Relaxed structures from a DFT study of B on C's site at the Si core of the basal 90° Shockley partial in SiC (P63mc)

They can include metastable forms and reference structures, such as a clean host or a free molecule. Learned potentials proposed many of the starting structures, and made any amorphous part.

The defect in the dipole's cell (BC447Si448, charge -1), relaxed in r2SCAN:
896
Lattice="19.5304 -20.1947 -1.4829 17.7455 20.1947 1.5496 0 0 12.3107" pbc="T T T"
C 7.01 -2.98 -0.083
Si 5.331 -2.255 -0.097
C 19.098 -17.969 -0.004
Si 20.897 -17.347 -0.015
C 20.984 -15.453 0.003
C 15.687 -15.415 0.017
Si 17.461 -14.799 0.014
Si 22.776 -14.829 0.004
C 17.501 -12.904 0.025
C 22.815 -12.925 0.024
Si 15.739 -12.271 0.029
Si 21.042 -12.288 0.025
Si 26.389 -12.318 0.044
C 10.431 -10.413 0.03
C 15.738 -10.391 0.039
C 21.052 -10.393 0.038
C 26.398 -10.403 0.047
Si 13.964 -9.774 0.04
Si 19.273 -9.759 0.041
Si 24.617 -9.753 0.043
C 8.648 -7.951 0.006
C 24.61 -7.841 0.05
Si 10.42 -7.356 0.038
C 31.8 -5.313 0.05
Si 6.933 -4.853 -0.031
Si 28.163 -4.602 0.031
C 33.707 -2.799 0.031
C 28.132 -2.668 0.003
Si 26.217 -2.103 0.049
Si 31.92 -2.138 0.041
C 32.153 -0.244 0.046
C 13.942 -7.896 0.052
C 19.249 -7.863 0.053
C 29.97 -7.831 0.054
Si 15.697 -7.256 0.057
Si 21.022 -7.232 0.053
Si 26.393 -7.189 0.051
C 10.411 -5.506 0.06
C 15.644 -5.372 0.075
C 20.966 -5.341 0.062
C 26.371 -5.279 0.051
Si 12.138 -4.817 0.08
Si 17.393 -4.726 0.072
Si 22.737 -4.696 0.059
C 12.083 -2.932 0.123
C 17.278 -2.834 0.086
C 22.619 -2.804 0.064
Si 15.483 -2.218 0.105
Si 20.796 -2.188 0.072
C 15.257 -0.333 0.13
C 20.575 -0.305 0.076
C 25.844 -0.238 0.096
Si 18.774 0.321 0.088
Si 24.053 0.359 0.084
Si 10.319 -2.407 0.153
Si 13.431 0.279 0.184
C 9.897 -0.574 0.45
C 8.309 -0.559 1.102
Si 7.889 -2.392 1.442
C 2.93 -0.319 1.431
Si 4.757 0.291 1.376
C 4.938 2.182 1.439
Si 6.778 2.766 1.442
Si 18.237 -17.332 1.537
C 23.658 -15.474 1.538
C 18.328 -15.44 1.549
Si 20.11 -14.813 1.546
Si 7.766 -7.351 1.538
C 7.778 -5.495 1.522
C 4.434 -2.876 1.454
Si 2.709 -2.215 1.464
Si 36.668 0.334 1.539
C 6.821 4.673 1.496
Si 10.429 10.436 1.543
C 15.798 12.31 1.539
C 21.099 12.282 1.536
Si 17.582 12.933 1.534
Si 22.871 12.885 1.536
Si 12.235 12.978 1.539
C 17.64 14.826 1.519
C 22.907 14.763 1.515
Si 14.083 15.494 1.524
Si 19.43 15.452 1.51
C 19.549 17.349 1.484
Si 17.802 17.996 1.495
Si 14.837 -14.767 1.562
C 14.862 -12.884 1.567
C 20.153 -12.914 1.562
C 25.489 -12.95 1.576
Si 13.094 -12.266 1.569
Si 18.385 -12.281 1.566
Si 23.713 -12.299 1.568
C 13.09 -10.399 1.575
C 18.39 -10.392 1.578
C 23.724 -10.395 1.579
Si 11.314 -9.804 1.571
Si 16.615 -9.761 1.58
Si 21.942 -9.757 1.579
Si 27.29 -9.753 1.589
C 11.302 -7.941 1.578
C 16.588 -7.872 1.593
C 21.925 -7.855 1.59
C 27.291 -7.83 1.59
Si 13.054 -7.295 1.592
Si 18.352 -7.241 1.594
Si 23.704 -7.215 1.59
Si 29.074 -7.175 1.591
C 13.018 -5.421 1.614
C 18.294 -5.354 1.608
C 23.66 -5.319 1.597
C 29.075 -5.249 1.587
Si 9.541 -4.917 1.601
Si 14.752 -4.75 1.618
Si 20.055 -4.714 1.604
Si 25.443 -4.66 1.595
Si 30.895 -4.646 1.583
C 14.652 -2.857 1.644
C 19.934 -2.822 1.612
C 25.348 -2.763 1.598
C 30.935 -2.732 1.574
Si 18.128 -2.201 1.624
Si 23.487 -2.163 1.604
Si 34.649 -2.18 1.561
Si 29.059 -2.096 1.578
C 17.921 -0.316 1.633
C 23.207 -0.287 1.609
C 34.859 -0.287 1.551
B 29.036 -0.131 1.559
Si 21.42 0.332 1.613
Si 26.692 0.46 1.609
Si 31.258 0.459 1.563
C 10.512 2.084 1.645
C 15.942 2.202 1.631
C 21.259 2.227 1.603
C 26.49 2.326 1.588
C 31.556 2.317 1.565
Si 12.307 2.768 1.638
Si 17.708 2.836 1.613
Si 23.002 2.87 1.596
Si 33.343 2.892 1.56
Si 28.206 2.996 1.574
C 12.24 4.671 1.597
C 17.619 4.725 1.592
C 22.93 4.757 1.583
C 28.192 4.856 1.573
Si 8.628 5.285 1.559
Si 14.024 5.33 1.592
Si 19.386 5.362 1.585
Si 24.676 5.422 1.58
Si 29.955 5.453 1.572
C 8.637 7.216 1.553
C 13.994 7.238 1.572
C 19.342 7.256 1.57
C 24.648 7.296 1.573
C 29.958 7.325 1.578
Si 12.206 7.863 1.566
Si 17.562 7.878 1.569
Si 22.874 7.889 1.569
Si 28.183 7.922 1.577
C 12.207 9.775 1.551
C 17.551 9.77 1.555
C 22.858 9.764 1.558
Si 15.776 10.408 1.552
Si 21.091 10.394 1.553
Si 26.399 10.379 1.566
C 9.556 -3.087 1.664
Si 12.868 -2.259 1.671
Si 16.11 0.309 1.658
C 12.579 -0.377 1.752
Si 10.707 0.185 1.887
Si 7.491 0.206 2.751
C 5.619 -0.361 2.885
Si 6.933 -4.853 3.046
C 7.01 -2.98 2.995
Si 5.331 -2.255 2.98
Si 2.068 0.32 2.979
C 7.686 2.103 2.97
C 2.24 2.212 2.999
Si 4.054 2.824 2.987
Si 5.931 5.33 3.036
Si 22.067 15.421 3.046
C 16.882 17.367 3.037
C 19.102 -17.969 3.07
Si 20.899 -17.346 3.061
C 20.985 -15.452 3.08
C 15.696 -15.417 3.096
Si 17.466 -14.798 3.092
Si 22.777 -14.829 3.081
C 17.503 -12.904 3.103
C 22.816 -12.924 3.102
Si 15.74 -12.27 3.107
Si 21.043 -12.287 3.103
Si 26.389 -12.318 3.122
C 10.43 -10.411 3.107
C 15.738 -10.39 3.117
C 21.052 -10.393 3.116
C 26.398 -10.403 3.125
Si 13.965 -9.774 3.117
Si 19.273 -9.759 3.119
Si 24.617 -9.753 3.121
C 8.647 -7.95 3.083
C 13.942 -7.895 3.129
C 19.249 -7.863 3.131
C 24.61 -7.841 3.128
C 29.97 -7.831 3.131
Si 10.42 -7.355 3.116
Si 15.697 -7.255 3.135
Si 21.022 -7.232 3.131
Si 26.393 -7.189 3.13
C 10.411 -5.506 3.138
C 20.966 -5.341 3.141
C 26.371 -5.279 3.135
C 31.801 -5.314 3.117
Si 22.737 -4.696 3.139
Si 28.164 -4.601 3.143
C 22.619 -2.804 3.144
C 33.709 -2.8 3.101
Si 26.219 -2.101 3.146
Si 31.924 -2.138 3.098
C 25.857 -0.237 3.131
C 32.166 -0.245 3.069
Si 24.062 0.358 3.131
Si 33.995 0.356 3.076
C 34.194 2.245 3.092
C 23.888 2.252 3.127
Si 9.546 2.691 3.136
Si 20.367 2.848 3.14
Si 25.603 2.944 3.128
Si 30.767 2.967 3.13
C 9.53 4.624 3.116
C 14.939 4.709 3.135
C 20.282 4.735 3.125
C 25.562 4.816 3.111
C 30.818 4.837 3.118
Si 11.323 5.295 3.127
Si 16.715 5.352 3.128
Si 22.04 5.376 3.12
Si 27.313 5.462 3.114
C 11.312 7.217 3.107
C 16.674 7.251 3.11
C 22 7.264 3.109
C 27.3 7.327 3.113
Si 9.532 7.863 3.092
Si 14.887 7.872 3.108
Si 20.224 7.88 3.107
Si 25.525 7.909 3.11
C 9.537 9.783 3.082
C 14.882 9.771 3.093
C 20.209 9.766 3.094
C 25.513 9.772 3.105
Si 13.104 10.417 3.088
Si 18.439 10.403 3.091
Si 23.739 10.383 3.095
C 13.124 12.328 3.077
C 18.457 12.299 3.075
C 23.739 12.258 3.08
Si 14.915 12.949 3.074
Si 20.233 12.917 3.072
C 14.967 14.847 3.062
C 20.287 14.807 3.052
Si 16.769 15.469 3.055
C 15.644 -5.372 3.153
Si 12.138 -4.817 3.157
Si 17.393 -4.726 3.15
C 12.083 -2.932 3.201
C 17.278 -2.834 3.165
C 28.134 -2.667 3.16
Si 10.319 -2.407 3.231
Si 15.483 -2.218 3.183
Si 20.796 -2.188 3.15
C 15.257 -0.333 3.209
C 20.574 -0.306 3.154
Si 18.774 0.321 3.167
C 13.249 2.17 3.188
C 18.611 2.214 3.153
C 29.015 2.443 3.162
Si 15.024 2.817 3.167
Si 13.431 0.279 3.262
Si 28.77 0.612 3.393
C 9.897 -0.574 3.527
C 8.308 -0.559 4.18
C 4.434 -2.876 4.532
Si 7.888 -2.392 4.52
Si 2.709 -2.215 4.54
C 2.928 -0.319 4.507
Si 4.756 0.291 4.453
C 4.938 2.182 4.516
Si 6.778 2.766 4.519
Si 18.251 -17.33 4.617
C 23.658 -15.473 4.616
C 18.335 -15.438 4.627
Si 14.84 -14.767 4.637
Si 20.114 -14.811 4.624
C 14.863 -12.884 4.645
C 20.154 -12.912 4.64
Si 13.096 -12.263 4.647
Si 18.386 -12.28 4.643
Si 23.713 -12.297 4.646
Si 11.314 -9.802 4.649
Si 7.766 -7.35 4.616
C 7.778 -5.494 4.6
Si 34.656 -2.182 4.633
C 34.868 -0.287 4.61
Si 36.674 0.334 4.607
Si 33.365 2.887 4.642
C 6.821 4.673 4.573
Si 8.628 5.285 4.637
C 8.637 7.215 4.631
C 13.994 7.238 4.65
C 19.342 7.256 4.648
C 24.649 7.295 4.648
Si 12.206 7.863 4.644
Si 17.562 7.878 4.647
Si 22.875 7.889 4.646
C 12.207 9.775 4.628
C 17.551 9.77 4.632
C 22.858 9.764 4.636
Si 10.429 10.436 4.621
Si 15.776 10.408 4.628
Si 21.09 10.394 4.63
Si 26.398 10.381 4.643
C 15.798 12.31 4.614
C 21.099 12.282 4.614
Si 17.582 12.932 4.611
Si 22.87 12.886 4.614
Si 12.236 12.978 4.611
C 17.64 14.826 4.594
C 22.907 14.763 4.592
Si 14.084 15.494 4.598
Si 19.43 15.452 4.587
C 19.549 17.349 4.559
Si 17.802 17.996 4.569
C 18.002 19.892 4.551
C 25.489 -12.949 4.654
C 13.091 -10.397 4.654
C 18.39 -10.391 4.656
C 23.725 -10.394 4.658
Si 16.615 -9.76 4.658
Si 21.942 -9.756 4.657
Si 27.291 -9.751 4.667
C 11.302 -7.94 4.655
C 16.588 -7.871 4.671
C 21.926 -7.854 4.668
C 27.294 -7.827 4.669
Si 13.054 -7.294 4.67
Si 18.352 -7.241 4.672
Si 23.705 -7.213 4.668
Si 29.079 -7.177 4.673
C 13.018 -5.421 4.692
C 18.295 -5.354 4.686
C 23.661 -5.317 4.676
C 29.093 -5.254 4.672
Si 9.541 -4.917 4.678
Si 14.752 -4.75 4.696
Si 20.055 -4.713 4.682
Si 25.443 -4.652 4.675
Si 30.92 -4.662 4.661
C 9.556 -3.087 4.741
C 14.652 -2.857 4.722
C 19.935 -2.821 4.691
C 25.344 -2.757 4.681
C 30.998 -2.767 4.655
Si 12.868 -2.259 4.749
Si 18.129 -2.201 4.702
Si 23.492 -2.158 4.682
Si 29.207 -2.055 4.669
C 17.923 -0.316 4.711
C 23.229 -0.281 4.675
C 29.696 -0.211 4.735
Si 16.111 0.309 4.737
Si 21.432 0.335 4.685
Si 31.434 0.386 4.667
Si 26.68 0.544 4.668
C 10.512 2.084 4.722
C 15.943 2.202 4.708
C 21.26 2.227 4.677
C 31.601 2.283 4.652
C 26.437 2.405 4.678
Si 12.307 2.768 4.716
Si 17.708 2.836 4.691
Si 23.006 2.867 4.67
Si 28.168 3.054 4.687
C 12.24 4.671 4.674
C 17.62 4.725 4.669
C 22.931 4.755 4.658
C 28.182 4.898 4.666
Si 14.024 5.33 4.67
Si 19.386 5.362 4.662
Si 24.677 5.419 4.654
Si 29.953 5.465 4.658
C 29.959 7.334 4.658
Si 28.182 7.924 4.655
C 12.579 -0.376 4.83
Si 10.707 0.185 4.965
Si 7.49 0.206 5.829
C 5.617 -0.361 5.963
C 7.685 2.103 6.048
Si 20.903 -17.345 6.141
Si 6.932 -4.853 6.124
C 7.009 -2.979 6.072
Si 5.33 -2.254 6.058
Si 2.068 0.32 6.056
C 2.241 2.212 6.077
Si 4.055 2.824 6.064
Si 5.931 5.33 6.114
Si 14.916 12.947 6.15
Si 20.232 12.917 6.149
C 14.97 14.843 6.135
C 20.286 14.807 6.129
Si 22.067 15.421 6.123
Si 16.771 15.467 6.131
C 16.887 17.365 6.111
C 19.111 -17.968 6.152
C 20.988 -15.451 6.159
C 15.7 -15.416 6.172
Si 17.469 -14.797 6.169
Si 22.778 -14.828 6.159
C 17.504 -12.903 6.181
C 22.816 -12.923 6.18
Si 15.741 -12.27 6.184
Si 21.044 -12.286 6.181
Si 26.39 -12.317 6.2
C 10.43 -10.407 6.185
C 15.739 -10.39 6.195
C 21.053 -10.392 6.194
C 26.399 -10.401 6.203
Si 13.965 -9.773 6.195
Si 19.273 -9.758 6.197
Si 24.62 -9.749 6.199
C 8.647 -7.949 6.161
C 13.942 -7.894 6.207
C 19.25 -7.862 6.209
C 24.615 -7.834 6.206
C 29.974 -7.834 6.211
Si 10.42 -7.355 6.194
Si 15.697 -7.255 6.213
Si 21.023 -7.23 6.209
Si 26.4 -7.178 6.207
C 10.411 -5.506 6.216
C 15.644 -5.372 6.23
C 20.968 -5.34 6.218
C 26.384 -5.26 6.211
C 31.813 -5.322 6.2
Si 12.138 -4.817 6.235
Si 17.393 -4.725 6.228
Si 22.739 -4.692 6.216
Si 28.182 -4.572 6.207
C 17.278 -2.833 6.242
C 22.622 -2.8 6.222
C 33.743 -2.816 6.182
C 28.177 -2.6 6.206
Si 20.799 -2.187 6.228
Si 26.223 -2.064 6.212
Si 31.976 -2.147 6.185
C 20.587 -0.304 6.23
C 32.295 -0.265 6.176
C 25.845 -0.226 6.216
Si 18.78 0.322 6.243
Si 34.061 0.349 6.17
Si 24.066 0.356 6.218
Si 28.843 0.544 6.249
C 18.613 2.214 6.23
C 34.22 2.243 6.174
C 23.873 2.254 6.212
C 29.032 2.419 6.197
Si 9.546 2.691 6.214
Si 15.025 2.817 6.245
Si 20.368 2.847 6.217
Si 25.58 2.961 6.212
Si 30.779 2.953 6.189
C 9.53 4.624 6.193
C 14.94 4.709 6.213
C 20.282 4.735 6.202
C 25.551 4.833 6.2
C 30.825 4.832 6.19
Si 11.323 5.295 6.205
Si 16.715 5.352 6.205
Si 22.04 5.376 6.197
Si 27.301 5.481 6.198
C 11.312 7.218 6.184
C 16.674 7.251 6.188
C 22 7.264 6.186
C 27.295 7.341 6.195
Si 9.532 7.863 6.17
Si 14.887 7.872 6.186
Si 20.224 7.88 6.184
Si 25.52 7.913 6.188
C 9.537 9.784 6.16
C 14.883 9.771 6.17
C 20.208 9.766 6.171
C 25.51 9.776 6.182
Si 13.105 10.417 6.165
Si 18.439 10.403 6.168
Si 23.737 10.385 6.173
C 13.124 12.328 6.152
C 18.456 12.299 6.152
C 23.738 12.259 6.157
C 12.083 -2.932 6.279
Si 10.319 -2.407 6.308
Si 15.483 -2.218 6.261
C 15.258 -0.333 6.286
Si 13.431 0.279 6.34
C 13.249 2.171 6.266
C 9.896 -0.574 6.605
C 8.308 -0.559 7.257
Si 4.754 0.291 7.532
C 4.433 -2.876 7.61
Si 7.888 -2.392 7.598
Si 2.707 -2.214 7.619
C 2.925 -0.318 7.587
C 4.937 2.182 7.595
Si 6.777 2.766 7.597
C 19.55 17.349 7.637
Si 17.805 17.996 7.646
C 18.003 19.892 7.628
Si 18.25 -17.331 7.695
C 23.658 -15.473 7.694
C 18.334 -15.438 7.705
Si 14.839 -14.769 7.711
Si 20.113 -14.811 7.702
C 14.862 -12.885 7.721
C 20.154 -12.912 7.717
C 25.489 -12.949 7.732
Si 13.095 -12.264 7.722
Si 18.386 -12.28 7.721
Si 23.713 -12.297 7.723
C 13.091 -10.397 7.731
C 18.39 -10.391 7.733
C 23.725 -10.392 7.734
Si 11.314 -9.802 7.727
Si 16.615 -9.76 7.736
Si 21.943 -9.755 7.735
Si 27.292 -9.749 7.744
C 11.302 -7.94 7.734
C 16.588 -7.871 7.749
C 21.928 -7.852 7.745
C 27.296 -7.823 7.745
Si 7.765 -7.351 7.694
Si 13.054 -7.294 7.748
Si 18.353 -7.24 7.75
Si 23.708 -7.209 7.746
Si 29.081 -7.172 7.746
C 7.778 -5.494 7.677
C 29.096 -5.241 7.742
Si 30.927 -4.661 7.738
C 31.014 -2.766 7.728
Si 34.672 -2.185 7.717
Si 29.23 -2.033 7.726
C 34.902 -0.291 7.709
C 29.741 -0.198 7.698
Si 36.69 0.333 7.696
Si 31.47 0.385 7.71
C 31.61 2.283 7.719
C 26.446 2.389 7.742
Si 22.997 2.868 7.749
Si 33.373 2.888 7.715
Si 28.175 3.034 7.724
C 6.821 4.674 7.651
C 17.621 4.725 7.747
C 22.926 4.757 7.738
C 28.185 4.887 7.728
Si 8.628 5.285 7.714
Si 14.025 5.33 7.747
Si 19.388 5.362 7.74
Si 24.669 5.43 7.734
Si 29.954 5.461 7.727
C 8.637 7.216 7.708
C 13.995 7.238 7.727
C 19.343 7.256 7.726
C 24.644 7.303 7.728
C 29.958 7.332 7.733
Si 12.206 7.863 7.721
Si 17.563 7.878 7.724
Si 22.872 7.892 7.724
Si 28.182 7.93 7.732
C 12.208 9.775 7.706
C 17.552 9.77 7.71
C 22.856 9.766 7.713
Si 10.43 10.435 7.7
Si 15.777 10.407 7.706
Si 21.089 10.395 7.708
Si 26.397 10.381 7.721
C 15.798 12.309 7.691
C 21.098 12.283 7.691
Si 17.582 12.932 7.688
Si 22.869 12.886 7.692
Si 12.241 12.973 7.691
C 17.641 14.824 7.672
C 22.906 14.764 7.67
Si 14.097 15.484 7.677
Si 19.431 15.452 7.664
C 13.018 -5.421 7.77
C 18.295 -5.353 7.763
C 23.666 -5.312 7.752
Si 9.541 -4.917 7.756
Si 14.752 -4.75 7.774
Si 20.055 -4.712 7.759
Si 25.448 -4.641 7.75
C 9.556 -3.087 7.819
C 14.651 -2.857 7.8
C 19.935 -2.82 7.767
C 25.355 -2.745 7.754
Si 12.868 -2.259 7.826
Si 18.13 -2.201 7.779
Si 23.498 -2.153 7.758
C 17.926 -0.316 7.788
C 23.231 -0.279 7.765
Si 16.113 0.309 7.813
Si 21.435 0.336 7.768
Si 26.728 0.524 7.767
C 10.512 2.084 7.8
C 15.944 2.202 7.786
C 21.255 2.227 7.758
Si 12.307 2.768 7.794
Si 17.71 2.835 7.768
C 12.24 4.671 7.752
C 12.579 -0.377 7.907
Si 10.707 0.185 8.042
Si 7.49 0.206 8.906
C 5.617 -0.361 9.041
Si 5.33 -2.255 9.136
Si 2.068 0.32 9.14
Si 28.85 0.543 9.131
C 7.686 2.103 9.125
Si 4.055 2.824 9.144
C 19.101 -17.969 9.234
Si 20.899 -17.346 9.221
C 20.985 -15.452 9.237
C 15.694 -15.418 9.248
Si 17.465 -14.799 9.246
Si 22.777 -14.829 9.237
C 8.647 -7.95 9.239
Si 6.932 -4.853 9.202
C 7.009 -2.979 9.15
C 2.241 2.212 9.158
Si 5.931 5.33 9.192
Si 9.532 7.863 9.248
C 9.537 9.783 9.237
C 14.884 9.771 9.248
C 20.208 9.766 9.249
Si 13.106 10.415 9.244
Si 18.439 10.403 9.246
C 13.127 12.325 9.232
C 18.455 12.299 9.23
C 23.738 12.259 9.235
Si 14.918 12.944 9.23
Si 20.232 12.918 9.227
C 14.975 14.838 9.218
C 20.286 14.807 9.208
Si 22.066 15.422 9.201
Si 16.775 15.465 9.21
C 16.897 17.361 9.193
C 17.503 -12.904 9.258
C 22.816 -12.924 9.258
Si 15.739 -12.27 9.261
Si 21.043 -12.287 9.258
Si 26.39 -12.317 9.277
C 10.43 -10.411 9.263
C 15.738 -10.391 9.272
C 21.052 -10.392 9.271
C 26.399 -10.401 9.28
Si 13.964 -9.774 9.273
Si 19.273 -9.758 9.274
Si 24.619 -9.75 9.276
C 13.942 -7.895 9.285
C 19.25 -7.862 9.286
C 24.615 -7.834 9.283
C 29.974 -7.834 9.285
Si 10.42 -7.355 9.272
Si 15.697 -7.255 9.29
Si 21.023 -7.23 9.286
Si 26.4 -7.179 9.284
C 10.411 -5.506 9.293
C 15.644 -5.372 9.308
C 20.967 -5.34 9.295
C 26.384 -5.261 9.286
C 31.813 -5.322 9.279
Si 12.138 -4.817 9.313
Si 17.393 -4.725 9.306
Si 22.738 -4.692 9.292
Si 28.182 -4.574 9.277
C 17.278 -2.834 9.319
C 22.621 -2.8 9.296
C 33.741 -2.815 9.26
C 28.176 -2.603 9.262
Si 15.483 -2.218 9.338
Si 20.798 -2.187 9.305
Si 26.226 -2.065 9.292
Si 31.974 -2.147 9.263
C 20.584 -0.304 9.31
C 32.286 -0.264 9.252
C 25.852 -0.22 9.319
Si 18.779 0.322 9.322
Si 34.056 0.349 9.25
Si 24.067 0.36 9.307
C 13.249 2.171 9.343
C 18.612 2.214 9.309
C 34.218 2.243 9.252
C 23.873 2.255 9.288
C 29.024 2.413 9.25
Si 9.546 2.691 9.292
Si 15.025 2.817 9.322
Si 20.368 2.847 9.297
Si 25.578 2.963 9.271
Si 30.775 2.951 9.252
C 9.53 4.624 9.271
C 14.94 4.709 9.291
C 20.282 4.735 9.282
C 25.55 4.834 9.27
C 30.822 4.829 9.261
Si 11.323 5.295 9.282
Si 16.715 5.352 9.283
Si 22.04 5.376 9.276
Si 27.301 5.48 9.261
C 11.312 7.218 9.262
C 16.675 7.251 9.266
C 22 7.265 9.266
C 27.295 7.34 9.267
Si 14.888 7.872 9.263
Si 20.224 7.88 9.263
Si 25.521 7.913 9.266
C 25.51 9.776 9.261
Si 23.737 10.385 9.251
C 12.083 -2.932 9.356
Si 10.319 -2.407 9.386
C 15.258 -0.333 9.363
Si 13.431 0.279 9.417
C 9.897 -0.574 9.683
C 8.308 -0.559 10.335
Si 4.756 0.291 10.61
C 4.434 -2.876 10.688
Si 7.888 -2.392 10.675
Si 2.709 -2.215 10.698
C 2.929 -0.319 10.667
C 29.667 -0.21 10.674
C 4.938 2.182 10.673
Si 6.778 2.766 10.675
C 6.821 4.674 10.729
C 22.906 14.763 10.748
Si 19.431 15.452 10.744
C 19.55 17.349 10.718
Si 17.805 17.996 10.729
C 18.003 19.892 10.72
Si 18.236 -17.333 10.774
C 23.658 -15.474 10.771
C 18.327 -15.44 10.783
Si 14.835 -14.768 10.787
Si 20.109 -14.813 10.779
C 14.861 -12.885 10.798
C 20.152 -12.914 10.795
C 25.489 -12.949 10.809
Si 13.094 -12.267 10.8
Si 18.384 -12.281 10.798
Si 23.713 -12.298 10.8
C 13.09 -10.4 10.809
C 18.389 -10.392 10.81
C 23.725 -10.394 10.811
Si 11.314 -9.804 10.804
Si 16.615 -9.761 10.813
Si 21.942 -9.756 10.812
Si 27.291 -9.751 10.821
C 11.302 -7.942 10.811
C 16.588 -7.872 10.827
C 21.926 -7.854 10.822
C 27.294 -7.827 10.822
Si 7.766 -7.351 10.771
Si 13.054 -7.295 10.825
Si 18.352 -7.241 10.827
Si 23.705 -7.213 10.823
Si 29.079 -7.178 10.821
C 7.778 -5.495 10.755
C 13.018 -5.421 10.847
C 18.294 -5.354 10.841
C 23.661 -5.317 10.828
C 29.092 -5.254 10.813
Si 9.541 -4.917 10.834
Si 20.055 -4.713 10.837
Si 25.442 -4.652 10.825
Si 30.919 -4.662 10.815
C 19.935 -2.821 10.844
C 25.343 -2.757 10.825
C 30.994 -2.765 10.803
Si 23.49 -2.158 10.834
Si 34.655 -2.182 10.801
Si 29.201 -2.058 10.789
C 23.227 -0.281 10.85
C 34.865 -0.287 10.806
Si 21.43 0.335 10.849
Si 36.673 0.334 10.783
Si 31.418 0.386 10.758
C 21.26 2.227 10.838
C 31.595 2.281 10.787
C 26.429 2.408 10.81
Si 17.708 2.836 10.847
Si 23.005 2.868 10.829
Si 33.362 2.886 10.788
Si 28.164 3.049 10.771
C 12.24 4.671 10.829
C 17.62 4.725 10.825
C 22.931 4.756 10.818
C 28.18 4.894 10.791
Si 8.628 5.285 10.792
Si 14.025 5.33 10.825
Si 19.386 5.362 10.818
Si 24.677 5.419 10.815
Si 29.952 5.463 10.797
C 8.637 7.216 10.786
C 13.995 7.238 10.805
C 19.343 7.256 10.804
C 24.649 7.295 10.808
C 29.958 7.332 10.808
Si 12.206 7.863 10.799
Si 17.562 7.878 10.802
Si 22.875 7.889 10.803
Si 28.181 7.924 10.809
C 12.208 9.775 10.784
C 17.551 9.77 10.788
C 22.858 9.764 10.791
Si 10.43 10.435 10.776
Si 15.777 10.408 10.785
Si 21.09 10.394 10.786
Si 26.398 10.38 10.799
C 15.798 12.31 10.772
C 21.098 12.282 10.769
Si 17.582 12.932 10.768
Si 22.87 12.886 10.769
Si 12.24 12.973 10.769
C 17.641 14.825 10.753
Si 14.097 15.485 10.756
Si 14.752 -4.75 10.851
C 9.556 -3.087 10.897
C 14.652 -2.857 10.877
Si 12.868 -2.259 10.904
Si 18.129 -2.201 10.857
C 17.922 -0.316 10.865
Si 16.111 0.309 10.891
Si 26.638 0.549 10.885
C 10.512 2.084 10.877
C 15.943 2.202 10.864
Si 12.307 2.768 10.871
C 12.579 -0.377 10.985
Si 10.707 0.185 11.12
Si 7.491 0.206 11.984
Si 28.757 0.604 12.04
C 5.619 -0.361 12.119
Si 2.068 0.32 12.216
C 7.686 2.103 12.203
C 2.24 2.211 12.235
Si 4.054 2.824 12.221
Si 33.989 0.356 12.342
C 34.192 2.245 12.334
C 29.01 2.435 12.29
Si 30.763 2.963 12.314
C 9.53 4.624 12.349
C 30.816 4.834 12.334
Si 5.931 5.33 12.269
Si 27.313 5.461 12.347
C 11.312 7.218 12.34
C 16.674 7.251 12.344
C 22 7.264 12.343
C 27.3 7.326 12.349
Si 9.532 7.863 12.325
Si 14.887 7.872 12.341
Si 20.224 7.88 12.34
Si 25.525 7.908 12.345
C 9.537 9.784 12.315
C 14.883 9.772 12.326
C 20.209 9.766 12.327
C 25.513 9.772 12.338
Si 13.104 10.417 12.322
Si 18.439 10.403 12.324
Si 23.739 10.383 12.329
C 13.124 12.328 12.312
C 18.456 12.299 12.309
C 23.739 12.258 12.313
Si 14.916 12.947 12.31
Si 20.233 12.917 12.305
C 14.97 14.843 12.3
C 20.286 14.807 12.286
Si 22.067 15.421 12.279
Si 16.771 15.467 12.29
C 16.886 17.366 12.275
C 13.249 2.171 12.421
C 18.612 2.214 12.386
C 23.886 2.254 12.374
Si 9.546 2.691 12.369
Si 15.024 2.817 12.4
Si 20.367 2.848 12.375
Si 25.6 2.948 12.362
C 14.939 4.709 12.369
C 20.282 4.735 12.359
C 25.56 4.818 12.36
Si 11.323 5.295 12.36
Si 16.715 5.352 12.361
Si 22.04 5.376 12.354
C 18.002 19.892 13.795
